Relaxed surfaces of MoAlGa3 (R-3m)

Miller indices refer to the conventional cell with roughly a = 8.3 Å, c = 5.1 Å. A slab's termination, or an adsorbate's site, needn't be the most stable one. Unless it was free, the lattice is the bulk crystal's, which may come from another functional.

A (10-11) slab with C added as an adsorbate (4 Al, 1 C, 12 Ga and 4 Mo atoms), relaxed in RPBE with the first 12 atoms held:
21
Lattice="5.9329 0 0 0 8.3893 0 0 0 22.9713" pbc="T T F"
Ga 5.927 4.195 7.004
Al 2.96 0 7.272
Ga 1.468 2.121 8.145
Ga 4.465 2.105 8.14
Mo 2.97 4.195 8.129
Ga 1.468 6.268 8.145
Ga 4.465 6.284 8.14
Mo 0.003 0 8.16
Al 1.483 4.195 10.218
Ga 4.451 4.195 10.214
Ga 1.48 0 10.257
Al 4.448 0 10.254
Ga 4.627 2 12.305
Ga 4.627 6.39 12.304
Mo 3.009 0 12.35
Mo 0.082 4.195 12.419
Ga 1.701 2.166 12.511
Ga 1.701 6.223 12.512
Ga 0.267 0 13.325
C 1.756 4.195 13.401
Al 3.693 4.194 13.493

A (10-11) slab with C added as an adsorbate (4 Al, 1 C, 12 Ga and 4 Mo atoms), relaxed in RPBE with the first 12 atoms held:
21
Lattice="5.9329 0 0 0 8.3893 0 0 0 22.9713" pbc="T T F"
Ga 5.927 4.195 7.004
Al 2.96 0 7.272
Ga 1.468 2.121 8.145
Ga 4.465 2.105 8.14
Mo 2.97 4.195 8.129
Ga 1.468 6.268 8.145
Ga 4.465 6.284 8.14
Mo 0.003 0 8.16
Al 1.483 4.195 10.218
Ga 4.451 4.195 10.214
Ga 1.48 0 10.257
Al 4.448 0 10.254
Ga 1.301 2.009 12.295
Ga 1.301 6.38 12.295
Mo 2.924 0 12.351
Mo 5.855 4.195 12.415
Ga 4.226 2.162 12.527
Ga 4.226 6.228 12.527
Ga 5.658 0 13.312
C 4.163 4.195 13.381
Al 2.228 4.195 13.518

A (10-11) slab with C added as an adsorbate (4 Al, 1 C, 12 Ga and 4 Mo atoms), relaxed in RPBE with the first 12 atoms held:
21
Lattice="5.9329 0 0 0 8.3893 0 0 0 22.9713" pbc="T T F"
Ga 5.927 4.195 7.004
Al 2.96 0 7.272
Ga 1.468 2.121 8.145
Ga 4.465 2.105 8.14
Mo 2.97 4.195 8.129
Ga 1.468 6.268 8.145
Ga 4.465 6.284 8.14
Mo 0.003 0 8.16
Al 1.483 4.195 10.218
Ga 4.451 4.195 10.214
Ga 1.48 0 10.257
Al 4.448 0 10.254
Ga 1.603 2.164 12.303
Mo 0.037 4.195 12.302
Ga 1.603 6.226 12.304
Mo 3.047 0 12.482
Ga 4.679 2.021 12.561
Ga 4.679 6.368 12.56
Al 3.192 4.195 13.073
C 4.719 0 13.461
Ga 0.752 0 13.632

A (10-11) slab (4 Al, 12 Ga and 4 Mo atoms), relaxed in RPBE with the first 12 atoms held:
20
Lattice="5.9329 0 0 0 8.3893 0 0 0 22.9713" pbc="T T F"
Ga 5.927 4.195 7.004
Al 2.96 0 7.272
Ga 1.468 2.121 8.145
Ga 4.465 2.105 8.14
Mo 2.97 4.195 8.129
Ga 1.468 6.268 8.145
Ga 4.465 6.284 8.14
Mo 0.003 0 8.16
Al 1.483 4.195 10.218
Ga 4.451 4.195 10.214
Ga 1.48 0 10.257
Al 4.448 0 10.254
Mo 2.961 0 12.34
Ga 1.467 2.088 12.329
Ga 4.47 2.068 12.33
Mo 5.93 4.195 12.315
Ga 1.468 6.302 12.33
Ga 4.47 6.321 12.33
Al 2.977 4.194 13.19
Ga 0.012 0 13.484

A (11-20) slab with C added as an adsorbate (2 Al, 1 C, 6 Ga and 2 Mo atoms), relaxed in RPBE with the first 6 atoms held:
11
Lattice="5.1376 0 0 -1.7136 4.8451 0 0 0 22.9693" pbc="T T F"
Ga 3.255 4.601 7.07
Mo 1.541 2.178 8.145
Ga 4.11 2.178 8.135
Al 0.687 4.601 8.18
Ga 0.685 0.966 10.234
Ga 2.397 3.389 10.235
Al -0.664 2.401 12.444
Mo 3.318 4.716 12.426
Ga 2.481 0.102 12.487
C 0.865 1.304 13.384
Ga 2.07 2.813 13.595

A (11-20) slab with C added as an adsorbate (2 Al, 1 C, 6 Ga and 2 Mo atoms), relaxed in RPBE with the first 6 atoms held:
11
Lattice="5.1376 0 0 -1.7136 4.8451 0 0 0 22.9693" pbc="T T F"
Ga 3.255 4.601 7.07
Mo 1.541 2.178 8.145
Ga 4.11 2.178 8.135
Al 0.687 4.601 8.18
Ga 0.685 0.966 10.234
Ga 2.397 3.389 10.235
Al 4.107 2.247 12.037
Mo 3.174 4.673 12.36
Ga 1.579 1.701 13.145
C 3.399 0.786 13.209
Ga 0.527 3.993 13.21

A (11-20) slab (2 Al, 6 Ga and 2 Mo atoms), relaxed in RPBE with the first 6 atoms held:
10
Lattice="5.1376 0 0 -1.7136 4.8451 0 0 0 22.9693" pbc="T T F"
Ga 3.255 4.601 7.07
Mo 1.541 2.178 8.145
Ga 4.11 2.178 8.135
Al 0.687 4.601 8.18
Ga 0.685 0.966 10.234
Ga 2.397 3.389 10.235
Al 4.106 2.176 12.295
Ga 0.682 4.601 12.345
Mo 3.251 4.6 12.324
Ga 1.534 2.176 13.382
